Relaxed structures from a DFT study of these cases:
- an O vacancy with added H near the interface of amorphous Al2O3 on amorphous InGaZnO4
- an O vacancy near the interface of amorphous Al2O3 on amorphous InGaZnO4

They can include metastable forms and reference structures, such as a clean host or a free molecule. Learned potentials proposed many of the starting structures, and made any amorphous part.

A periodic cell (Al52Ga20HIn20O157Zn20, charge +2, net moment 1 μB), relaxed in HSE06:
270
Lattice="11 0 0 0 11 0 0 0 25.6374" pbc="T T T"
Ga 8.309 3.73 0.244
O 7.553 9.439 0.24
O 0.248 9.871 0.194
In 2.587 3.924 0.423
Zn 6.895 0.227 0.563
Zn 3.526 0.52 0.583
O 5.717 7.153 0.683
In 3.564 7.432 1.019
In 9.407 9.031 0.981
Ga 5.69 5.256 1.109
O 8.968 5.263 1.127
In 10.94 6.093 1.116
O 1.383 7.675 1.092
O 5.872 3.167 1.194
O 3.834 5.342 1.254
O 9.146 2.597 1.473
Zn 0.064 2.845 1.537
O 3.044 2.161 1.571
O 3.338 9.832 1.57
O 0.436 0.919 1.673
Zn 1.464 9.606 1.754
O 0.921 4.44 2.165
O 5.914 0.25 2.342
O 9.674 7.507 2.477
O 8.904 10.454 2.52
Ga 5.787 2.072 2.611
O 6.36 5.482 2.919
Zn 8.421 5.835 2.939
O 4.272 7.648 3.031
Ga 10.447 0.278 3.05
Zn 8.918 2.875 3.3
Ga 2.888 2.014 3.356
In 4.296 9.773 3.382
O 0.502 9.729 3.477
O 1.094 6.688 3.701
O 7.284 1.992 3.79
O 4.585 2.607 3.884
Ga 1.436 4.838 3.917
Ga 10.81 7.967 3.858
In 7.406 10.762 3.972
Zn 4.94 4.526 4.12
In 5.975 7.228 4.248
O 3.086 0.37 4.269
O 1.588 2.885 4.289
O 9.27 4.489 4.294
Zn 2.913 7.044 4.285
O 10.103 1.466 4.405
O 6.027 9.306 4.388
O 3.187 5.121 4.546
O 7.899 6.918 4.949
O 3.007 8.81 5.097
Zn 1.635 10.155 5.082
Ga 6.872 2.522 5.538
Zn 10.484 3.349 5.479
O 6.226 4.223 5.6
O 10.582 8.11 5.641
O 8.448 10.285 5.744
O 0.813 4.844 5.807
Zn 4.15 0.767 5.889
O 6.088 0.936 5.915
In 8.212 5.117 6.027
O 5.027 6.77 6.122
In 2.26 3.285 6.267
In 9.879 0.723 6.439
O 8.555 2.684 6.391
In 8.701 8.252 6.501
Zn 0.352 6.553 6.63
O 0.651 10.625 6.635
In 3.845 8.247 6.917
O 0.349 2.489 7.082
O 4.41 10.324 7.162
O 9.47 6.312 7.329
Zn 5.614 5.452 7.425
In 6.696 10.71 7.519
O 1.715 7.713 7.585
O 7.155 8.689 7.794
O 3.62 3.96 7.892
O 7.36 4.641 7.925
Ga 0.798 9.346 7.92
O 8.605 0.599 8.147
In 8.013 2.685 8.546
O 6.099 1.895 8.626
H 2.971 4.225 8.612
O 10.132 9.115 8.721
Ga 4.449 2.548 8.895
Zn 8.665 5.608 9.021
O 4.21 8.401 8.991
Ga 4.011 10.292 9.009
In 0.271 3.014 9.113
O 3.447 1.075 9.251
O 5.654 6.146 9.264
O 2.027 9.774 9.275
O 9.443 3.83 9.562
Zn 2.262 7.725 9.606
In 6.296 8.145 9.646
O 5.888 10.352 9.608
O 0.097 1.109 9.805
O 1.863 3.972 9.923
In 9.452 10.96 9.997
O 8.298 7.09 10.247
Ga 9.967 7.968 10.21
Zn 1.816 0.399 10.264
O 0.47 6.97 10.392
O 4.501 3.531 10.476
Zn 6.295 1.016 10.583
O 8.151 1.535 10.586
Ga 4.698 5.375 10.586
O 3.187 6.529 10.822
Ga 2.854 3.085 11.332
O 9.73 9.418 11.372
In 1.22 5.486 11.672
O 2.21 1.471 11.786
In 9.175 2.825 11.862
O 5.851 8.582 11.948
O 3.31 9.432 11.909
Zn 7.597 6.323 12.05
Ga 4.199 7.636 12.034
O 5.464 6.038 12.136
O 5.289 1.23 12.188
O 10.988 3.75 12.164
O 8.127 4.548 12.403
O 2.847 4.402 12.546
Zn 4.882 10.396 12.538
O 10.131 1.132 12.853
Ga 0.95 1.282 13.114
O 8.267 7.816 13.233
Ga 9.774 8.989 13.181
Ga 2.232 9.122 13.398
Zn 4.352 4.981 13.542
O 3.241 7.375 13.545
O 0.51 8.289 13.464
Ga 5.941 2.06 13.669
O 0.528 5.668 13.66
O 7.794 2.211 13.752
Ga 6.653 8.488 13.779
O 5.871 3.859 13.986
Al 0.053 4.031 14.014
O 1.516 10.773 13.96
Al 7.739 4.098 14.072
O 6.2 10.233 14.09
O 1.05 2.616 14.312
Al 0.605 7.008 14.717
O 9.485 9.964 14.678
In 9.285 1.081 14.842
O 9.447 3.836 14.812
O 7.461 5.619 15.038
O 3.125 9.268 15.12
O 5.727 7.649 15.23
O 5.301 1.494 15.349
O 4.134 5.743 15.394
Al 3.641 7.545 15.362
O 10.181 7.268 15.685
Al 1.971 10.472 15.7
Al 6.149 10.975 15.694
O 3.079 3.455 15.835
O 1.969 6.802 15.761
Al 5.838 5.739 15.859
Al 1.412 2.57 16.079
O 0.666 4.305 16.12
Al 2.443 5.085 16.118
Al 8.601 6.535 16.1
O 7.788 0.351 16.226
Al 9.83 9.007 16.173
O 2.264 1.053 16.302
O 10.543 1.907 16.427
Al 4.597 2.8 16.409
O 8.163 8.294 16.378
O 0.497 9.679 16.375
Al 9.842 3.609 16.65
O 5.762 4.13 16.765
O 5.514 9.788 16.811
Al 6.499 8.264 16.946
O 8.085 2.817 17.224
O 8.917 5.152 17.19
O 3.95 7.696 17.306
O 6.668 6.432 17.36
Al 7.291 4.316 17.623
O 2.728 10.203 17.677
Al 7.887 1.176 17.782
O 4.304 1.969 17.92
O 2.522 5.24 17.877
Al 4.18 9.34 17.86
Al 2.642 1.098 18.136
O 1.533 2.602 18.06
Al 0.996 9.605 18.08
Al 2.726 6.903 18.349
O 10.315 3.527 18.487
O 10.155 9.104 18.472
O 6.478 0.558 18.65
Al 10.885 1.81 18.644
Al 1.141 4.328 18.625
O 1.368 7.978 18.58
O 9.325 0.823 18.729
O 6.713 8.514 18.726
O 0.858 0.218 18.822
O 0.107 5.767 18.871
Al 7.195 6.802 19.148
Al 9.449 5.066 19.192
O 7.453 4.763 19.323
O 8.933 6.854 19.308
Al 10.683 7.45 19.255
Al 5.114 1.536 19.464
O 4.538 9.371 19.635
Al 9.47 10.305 19.614
Al 6.37 9.991 19.793
O 3.344 0.91 19.868
O 3.462 6.756 19.948
O 1.871 4.259 20.329
O 0.44 1.919 20.438
O 5.978 2.826 20.444
O 5.951 6.407 20.36
O 7.992 10.179 20.487
Al 0.955 0.2 20.699
Al 4.842 7.783 20.733
Al 6.147 4.642 20.785
O 2.066 9.771 20.837
O 5.569 0.377 20.877
O 9.758 4.717 20.915
Al 3.747 10.494 20.924
Al 2.946 5.484 21.049
O 0.095 7.483 20.981
O 10.439 10.341 21.043
Al 1.301 3.007 21.447
O 6.186 8.81 21.457
O 4.37 4.584 21.642
Al 1.661 8.169 21.742
Al 6.598 1.68 21.788
Al 0.05 5.782 21.776
O 3.607 8.237 22
O 1.811 6.287 22.135
Al 7.596 9.622 22.112
O 8.261 2.347 22.215
O 7.177 4.851 22.304
Al 8.868 4.201 22.362
O 0.97 0.46 22.51
O 2.682 2.446 22.48
O 0.431 3.978 22.599
O 3.861 10.93 22.731
Al 10.598 10.212 22.831
Al 4.144 3.346 22.887
O 7.013 0.108 22.998
O 9.051 9.055 22.966
O 5.609 2.38 23.11
O 9.776 5.918 23.06
O 0.76 8.842 23.247
Al 2.449 0.835 23.262
O 5.037 6.46 23.65
Al 4.147 7.92 23.618
Al 6.572 5.739 23.719
Al 9.269 7.438 23.724
Al 5.355 10.828 23.686
Al 8.678 1.686 23.818
O 9.974 0.5 24.149
O 9.31 3.524 24.175
O 7.586 7.136 24.203
O 5.362 9.13 24.245
Al 0.096 3.898 24.281
O 4.069 3.449 24.658
O 2.829 8.039 24.754
O 2.124 0.467 24.91
Al 5.721 2.638 25.003
Al 1.036 8.361 24.967
O 7.494 1.937 25.138
O 6.681 4.575 25.107
O 5.194 0.794 25.194
O 0.985 5.09 25.2
O 10.267 7.615 25.19
Al 6.537 8.183 25.189
O 0.602 2.527 25.262
Al 0.421 0.7 25.426

A periodic cell (Al52Ga20HIn20O157Zn20, charge +1), relaxed in HSE06:
270
Lattice="11 0 0 0 11 0 0 0 25.6374" pbc="T T T"
O 7.583 9.46 0.211
O 0.265 9.875 0.186
Ga 8.325 3.743 0.263
In 2.599 3.948 0.441
Zn 6.923 0.242 0.559
Zn 3.542 0.535 0.587
O 5.742 7.174 0.656
In 3.595 7.47 1.007
In 9.423 9.036 0.984
Ga 5.712 5.281 1.097
O 8.993 5.275 1.135
O 1.403 7.687 1.107
O 5.895 3.18 1.177
O 3.863 5.38 1.198
In 10.977 6.093 1.181
O 9.162 2.612 1.489
O 3.063 2.177 1.558
Zn 0.086 2.852 1.56
O 3.344 9.849 1.558
O 0.444 0.917 1.673
Zn 1.473 9.626 1.764
O 0.967 4.435 2.177
O 5.92 0.253 2.316
O 9.66 7.529 2.487
O 8.9 10.472 2.496
Ga 5.798 2.078 2.589
O 6.378 5.512 2.895
Zn 8.418 5.855 2.943
Ga 10.443 0.283 3.049
O 4.287 7.71 2.999
Ga 2.902 2.019 3.348
Zn 8.938 2.874 3.328
In 4.309 9.822 3.388
O 0.487 9.726 3.481
O 1.008 6.642 3.72
O 7.289 1.981 3.769
O 4.602 2.622 3.848
Ga 10.783 7.974 3.888
Ga 1.485 4.787 3.98
In 7.403 10.763 3.958
Zn 4.929 4.533 4.101
O 3.094 0.373 4.24
Zn 2.844 7.109 4.163
O 1.581 2.861 4.266
O 9.264 4.504 4.312
In 5.944 7.23 4.254
O 10.096 1.468 4.397
O 3.229 5.243 4.359
O 6.033 9.309 4.384
O 7.886 6.933 4.939
O 2.979 8.812 5.074
Zn 1.653 10.204 5.065
Ga 6.815 2.511 5.502
Zn 10.453 3.433 5.54
O 6.218 4.226 5.55
O 10.58 8.094 5.677
O 8.442 10.275 5.723
O 6.021 0.935 5.889
O 0.903 4.76 5.874
Zn 4.037 0.917 6.021
In 8.141 5.126 6.017
O 5.062 6.795 6.151
In 2.197 2.84 6.337
In 9.842 0.731 6.42
O 8.489 2.674 6.365
In 8.687 8.244 6.502
Zn 0.36 6.49 6.611
O 0.637 10.632 6.615
In 3.824 8.249 6.885
O 0.167 2.44 7.125
O 4.375 10.332 7.159
O 9.45 6.279 7.32
Zn 5.521 5.41 7.457
In 6.639 10.715 7.486
O 1.705 7.702 7.579
O 7.162 8.717 7.807
O 3.89 4.131 7.87
O 7.305 4.629 7.915
Ga 0.79 9.333 7.88
O 8.56 0.584 8.128
In 7.976 2.671 8.498
H 3.203 4.493 8.46
O 6.066 1.877 8.621
O 10.132 9.107 8.709
Ga 4.42 2.591 8.844
Zn 8.603 5.599 9.005
O 4.176 8.396 8.973
Ga 3.97 10.302 8.997
In 0.235 3.03 9.149
O 3.451 1.106 9.315
O 5.706 6.168 9.32
O 2.005 9.798 9.255
O 9.377 3.805 9.568
Zn 2.273 7.73 9.588
In 6.268 8.167 9.63
O 5.84 10.342 9.615
O 0.055 1.127 9.864
O 1.861 3.948 9.934
In 9.426 10.933 9.948
O 8.317 7.079 10.249
Ga 9.979 7.952 10.193
Zn 1.785 0.414 10.268
O 0.496 6.975 10.393
O 4.529 3.52 10.481
Zn 6.233 1.033 10.55
O 8.114 1.478 10.59
Ga 4.728 5.362 10.604
O 3.201 6.516 10.818
Ga 2.885 3.052 11.307
O 9.74 9.41 11.354
In 1.27 5.47 11.63
O 2.204 1.463 11.813
In 9.128 2.799 11.808
O 3.298 9.425 11.921
Zn 7.594 6.313 12.028
Ga 4.192 7.626 12.043
O 5.836 8.581 11.964
O 10.944 3.757 12.069
O 5.283 1.228 12.203
O 5.462 6.033 12.17
O 8.128 4.537 12.41
O 2.858 4.369 12.534
Zn 4.887 10.39 12.522
O 10.141 1.19 12.892
Ga 0.963 1.308 13.153
O 8.26 7.802 13.225
Ga 9.768 8.965 13.151
Ga 2.221 9.128 13.405
O 0.509 8.273 13.46
Zn 4.342 4.963 13.551
O 0.556 5.625 13.647
O 3.23 7.367 13.554
Ga 5.941 2.054 13.679
O 7.794 2.216 13.78
Ga 6.646 8.479 13.775
Al 10.98 4.008 13.856
O 5.868 3.851 13.999
O 1.493 10.778 13.985
Al 7.74 4.094 14.079
O 6.204 10.228 14.095
O 1.038 2.695 14.325
O 9.48 9.951 14.642
Al 0.613 6.974 14.695
In 9.281 1.071 14.847
O 9.474 3.882 14.813
O 7.455 5.611 15.043
O 3.101 9.259 15.13
O 5.729 7.647 15.235
O 5.306 1.486 15.364
O 4.136 5.738 15.403
Al 3.632 7.538 15.366
O 10.18 7.246 15.649
Al 1.955 10.465 15.723
Al 6.156 10.967 15.697
O 1.962 6.779 15.76
O 3.077 3.448 15.851
Al 5.838 5.734 15.869
Al 1.394 2.575 16.104
Al 8.607 6.516 16.097
Al 9.828 8.988 16.117
O 7.799 0.323 16.234
Al 2.467 5.082 16.153
O 2.248 1.054 16.306
O 10.538 1.91 16.396
Al 4.596 2.791 16.422
O 0.7 4.298 16.38
O 8.176 8.279 16.379
O 0.47 9.676 16.394
Al 9.856 3.606 16.664
O 5.76 4.124 16.777
O 5.513 9.783 16.813
Al 6.506 8.26 16.947
O 8.081 2.799 17.207
O 8.91 5.14 17.194
O 3.949 7.701 17.305
O 6.664 6.432 17.365
Al 7.295 4.295 17.628
O 2.714 10.196 17.675
Al 7.897 1.162 17.786
O 4.3 1.954 17.929
O 2.588 5.247 17.906
Al 4.177 9.344 17.862
O 1.526 2.564 18.104
Al 0.975 9.593 18.103
Al 2.634 1.086 18.151
Al 2.745 6.91 18.368
O 10.28 3.499 18.515
Al 1.119 4.34 18.511
O 10.168 9.09 18.528
O 6.483 0.55 18.649
O 1.375 7.966 18.582
O 9.331 0.815 18.741
Al 10.889 1.81 18.712
O 6.728 8.514 18.725
O 0.088 5.765 18.836
O 0.853 0.204 18.852
Al 7.198 6.798 19.149
Al 9.45 5.051 19.208
O 7.455 4.745 19.326
O 8.93 6.839 19.33
Al 10.683 7.436 19.265
Al 5.116 1.52 19.472
O 4.545 9.363 19.633
Al 9.479 10.301 19.639
Al 6.377 9.983 19.798
O 3.348 0.886 19.876
O 3.471 6.771 19.967
O 1.839 4.281 20.299
O 5.987 2.812 20.444
O 5.954 6.398 20.354
O 0.434 1.904 20.483
O 7.995 10.183 20.497
Al 0.96 0.186 20.728
Al 4.854 7.776 20.745
Al 6.149 4.631 20.782
O 2.062 9.754 20.837
O 5.576 0.364 20.879
O 9.774 4.708 20.928
Al 3.748 10.468 20.938
Al 2.942 5.472 21.029
O 0.112 7.459 20.985
O 10.436 10.343 21.072
Al 1.308 3.032 21.433
O 6.203 8.798 21.453
O 4.368 4.57 21.618
Al 6.609 1.67 21.794
Al 0.073 5.768 21.789
Al 1.668 8.159 21.752
O 3.623 8.272 22
O 1.84 6.287 22.143
Al 7.604 9.619 22.121
O 8.27 2.349 22.22
O 7.182 4.853 22.299
Al 8.872 4.208 22.371
O 0.989 0.431 22.532
O 2.686 2.45 22.464
O 0.463 3.995 22.613
O 3.868 10.939 22.736
Al 4.148 3.349 22.883
Al 10.605 10.207 22.857
O 7.011 0.105 22.994
O 9.059 9.056 22.978
O 5.617 2.387 23.104
O 9.789 5.92 23.064
Al 2.461 0.85 23.269
O 0.758 8.82 23.253
O 5.045 6.462 23.605
Al 4.157 7.925 23.615
Al 6.581 5.75 23.711
Al 9.29 7.438 23.736
Al 5.36 10.835 23.691
Al 8.706 1.711 23.827
O 9.984 0.507 24.155
O 9.323 3.536 24.174
O 7.597 7.146 24.187
O 5.373 9.134 24.238
Al 0.109 3.918 24.296
O 4.074 3.453 24.651
O 2.837 8.044 24.746
O 2.138 0.491 24.916
Al 5.731 2.649 24.999
Al 1.043 8.353 24.98
O 7.511 1.949 25.135
O 6.702 4.593 25.099
O 5.209 0.805 25.19
O 0.992 5.111 25.216
O 10.279 7.613 25.206
Al 6.564 8.205 25.176
O 0.598 2.538 25.268
Al 0.435 0.711 25.433

A periodic cell (Al52Ga20HIn20O157Zn20, charge +1), relaxed in HSE06:
270
Lattice="11 0 0 0 11 0 0 0 25.6374" pbc="T T T"
O 7.581 9.434 0.219
O 0.262 9.86 0.202
Ga 8.313 3.718 0.27
In 2.595 3.927 0.422
Zn 6.915 0.214 0.569
Zn 3.542 0.484 0.596
O 5.713 7.165 0.662
In 9.417 9.015 1.004
Ga 5.713 5.269 1.071
O 8.971 5.264 1.13
In 10.94 6.083 1.09
In 3.573 7.441 1.057
O 1.388 7.662 1.101
O 5.88 3.158 1.163
O 3.858 5.339 1.249
O 3.028 2.141 1.536
O 9.148 2.609 1.513
Zn 0.066 2.845 1.56
O 3.352 9.802 1.602
O 0.428 0.91 1.68
Zn 1.472 9.594 1.773
O 0.951 4.465 2.119
O 5.91 0.228 2.319
O 9.71 7.486 2.491
O 8.884 10.44 2.513
Ga 5.777 2.047 2.569
O 6.404 5.489 2.865
Ga 10.431 0.252 3.049
Zn 8.475 5.807 2.98
O 4.279 7.618 3.069
Ga 2.849 1.988 3.324
Zn 8.929 2.845 3.37
O 0.496 9.712 3.481
In 4.273 9.768 3.457
O 1.142 6.677 3.744
O 7.252 1.997 3.764
O 4.557 2.63 3.794
Ga 1.453 4.837 3.891
Ga 10.84 7.948 3.881
Zn 5.009 4.529 3.975
In 7.38 10.774 3.983
O 1.536 2.912 4.208
O 3.062 0.379 4.262
O 9.408 4.457 4.322
In 5.997 7.205 4.273
O 10.083 1.435 4.393
Zn 2.956 7.016 4.359
O 6.044 9.273 4.373
O 3.245 5.058 4.521
O 7.91 6.83 4.955
O 2.979 8.819 5.096
Zn 1.633 10.21 5.092
Zn 10.766 3.282 5.402
Ga 6.727 2.502 5.505
O 6.191 4.242 5.537
O 10.573 8.052 5.656
O 8.428 10.256 5.736
O 5.989 0.879 5.824
O 1.005 4.816 5.881
Zn 3.991 1.004 6.041
In 8.251 4.988 6.031
In 2.732 3.427 6.079
O 4.982 6.807 6.128
In 9.809 0.744 6.447
O 8.37 2.654 6.364
In 8.683 8.205 6.497
Zn 0.369 6.499 6.649
O 0.599 10.606 6.62
In 3.826 8.306 6.927
O 0.011 2.408 7.098
O 4.323 10.394 7.169
O 9.478 6.261 7.332
Zn 5.586 5.498 7.456
In 6.628 10.711 7.462
O 1.711 7.726 7.602
O 7.12 8.692 7.773
O 7.317 4.656 7.919
Ga 0.781 9.349 7.907
O 3.847 4.253 7.959
O 8.514 0.564 8.146
In 7.977 2.676 8.494
O 6.044 1.916 8.591
H 3.137 4.532 8.581
O 10.12 9.114 8.725
Ga 4.407 2.633 8.835
In 0.258 3.035 9.023
Zn 8.623 5.604 9.019
O 4.178 8.442 8.998
Ga 3.959 10.352 9.014
O 3.421 1.157 9.3
O 5.716 6.207 9.325
O 1.996 9.83 9.276
O 9.396 3.807 9.566
Zn 2.274 7.764 9.614
In 6.275 8.202 9.648
O 5.84 10.379 9.599
O 0.025 1.177 9.875
O 1.846 3.959 9.904
In 9.414 10.956 9.96
Ga 9.978 7.971 10.212
Zn 1.751 0.46 10.256
O 8.322 7.092 10.256
O 0.501 7.006 10.416
Zn 6.224 1.072 10.538
O 4.525 3.54 10.482
O 8.101 1.51 10.588
Ga 4.737 5.381 10.597
O 3.208 6.53 10.815
Ga 2.865 3.072 11.288
O 9.734 9.433 11.368
In 1.261 5.487 11.639
O 2.205 1.479 11.811
In 9.171 2.837 11.751
O 3.307 9.43 11.923
Zn 7.599 6.317 12.031
Ga 4.198 7.635 12.043
O 5.845 8.594 11.953
O 10.966 3.785 12.087
O 5.284 1.239 12.199
O 5.467 6.046 12.168
O 8.14 4.542 12.405
O 2.851 4.383 12.522
Zn 4.892 10.402 12.521
O 10.139 1.217 12.883
Ga 0.961 1.321 13.149
O 8.265 7.809 13.23
Ga 9.77 8.979 13.162
Ga 2.223 9.135 13.402
Zn 4.338 4.968 13.539
O 0.51 8.283 13.468
O 3.232 7.373 13.552
Ga 5.94 2.064 13.676
O 0.567 5.637 13.67
O 7.786 2.223 13.797
Ga 6.651 8.485 13.773
Al 10.986 4.02 13.87
O 5.867 3.865 13.99
O 1.493 10.787 13.977
Al 7.748 4.091 14.072
O 6.203 10.231 14.093
O 1.039 2.699 14.332
Al 0.616 6.99 14.71
O 9.481 9.963 14.653
In 9.277 1.085 14.838
O 9.478 3.886 14.82
O 7.46 5.611 15.04
O 3.101 9.265 15.128
O 5.727 7.648 15.229
O 5.3 1.489 15.358
O 4.134 5.741 15.398
Al 3.635 7.543 15.364
O 10.181 7.256 15.664
Al 1.953 10.472 15.713
Al 6.155 10.972 15.694
O 1.966 6.789 15.773
O 3.075 3.451 15.853
Al 5.839 5.729 15.856
Al 1.394 2.577 16.107
Al 8.607 6.52 16.096
Al 9.823 8.998 16.132
O 7.796 0.329 16.233
Al 2.469 5.087 16.152
O 2.249 1.056 16.305
O 10.537 1.91 16.402
Al 4.594 2.791 16.419
O 0.701 4.301 16.389
O 8.169 8.282 16.377
O 0.475 9.678 16.389
Al 9.854 3.607 16.666
O 5.758 4.122 16.769
O 5.513 9.786 16.81
Al 6.498 8.258 16.942
O 8.079 2.803 17.213
O 8.909 5.143 17.197
O 3.953 7.704 17.306
O 6.66 6.428 17.359
Al 7.29 4.301 17.623
O 2.717 10.2 17.679
Al 7.894 1.164 17.784
O 4.301 1.955 17.927
O 2.589 5.248 17.908
Al 4.179 9.346 17.862
Al 2.636 1.086 18.148
O 1.526 2.561 18.104
Al 0.98 9.593 18.095
Al 2.743 6.912 18.364
O 10.28 3.499 18.516
Al 1.116 4.339 18.505
O 10.161 9.089 18.51
O 1.373 7.969 18.584
O 6.483 0.549 18.652
O 9.328 0.814 18.741
Al 10.886 1.806 18.703
O 6.718 8.511 18.722
O 0.088 5.765 18.839
O 0.848 0.198 18.852
Al 7.192 6.796 19.145
Al 9.446 5.053 19.201
O 7.446 4.749 19.322
O 8.925 6.842 19.326
Al 10.68 7.437 19.261
Al 5.117 1.521 19.469
O 4.542 9.364 19.637
Al 9.478 10.298 19.632
Al 6.374 9.981 19.795
O 3.348 0.892 19.876
O 3.464 6.771 19.967
O 1.838 4.272 20.295
O 5.986 2.81 20.445
O 5.95 6.398 20.358
O 0.429 1.895 20.478
O 7.994 10.175 20.492
Al 0.957 0.178 20.725
Al 4.847 7.774 20.749
Al 6.148 4.63 20.777
O 2.067 9.752 20.843
O 5.574 0.363 20.88
O 9.76 4.711 20.921
Al 3.748 10.476 20.934
Al 2.936 5.466 21.023
O 0.107 7.46 20.983
O 10.435 10.33 21.067
Al 1.306 3.021 21.425
O 6.196 8.798 21.456
O 4.364 4.565 21.616
Al 6.606 1.666 21.792
Al 0.062 5.763 21.781
Al 1.67 8.151 21.75
O 3.616 8.248 22.014
O 1.828 6.272 22.138
Al 7.602 9.614 22.117
O 8.268 2.337 22.221
O 7.181 4.841 22.296
Al 8.873 4.195 22.368
O 0.983 0.426 22.531
O 2.679 2.443 22.47
O 0.436 3.972 22.596
O 3.865 10.932 22.734
Al 4.145 3.341 22.877
Al 10.604 10.197 22.853
O 7.013 0.098 22.996
O 9.055 9.047 22.973
O 5.612 2.374 23.104
O 9.782 5.911 23.062
Al 2.455 0.837 23.273
O 0.762 8.816 23.256
O 5.04 6.444 23.621
Al 4.152 7.906 23.63
Al 6.579 5.737 23.706
Al 9.278 7.43 23.728
Al 5.358 10.82 23.686
Al 8.697 1.69 23.827
O 9.981 0.491 24.16
O 9.317 3.519 24.179
O 7.589 7.133 24.192
O 5.371 9.122 24.238
Al 0.105 3.885 24.28
O 4.073 3.447 24.645
O 2.842 8.032 24.771
O 2.135 0.461 24.92
Al 5.722 2.624 24.996
Al 1.049 8.352 24.98
O 7.506 1.93 25.139
O 6.698 4.583 25.097
O 5.201 0.783 25.19
O 0.999 5.091 25.17
O 10.27 7.61 25.196
Al 6.552 8.188 25.182
O 0.598 2.52 25.27
Al 0.433 0.694 25.442
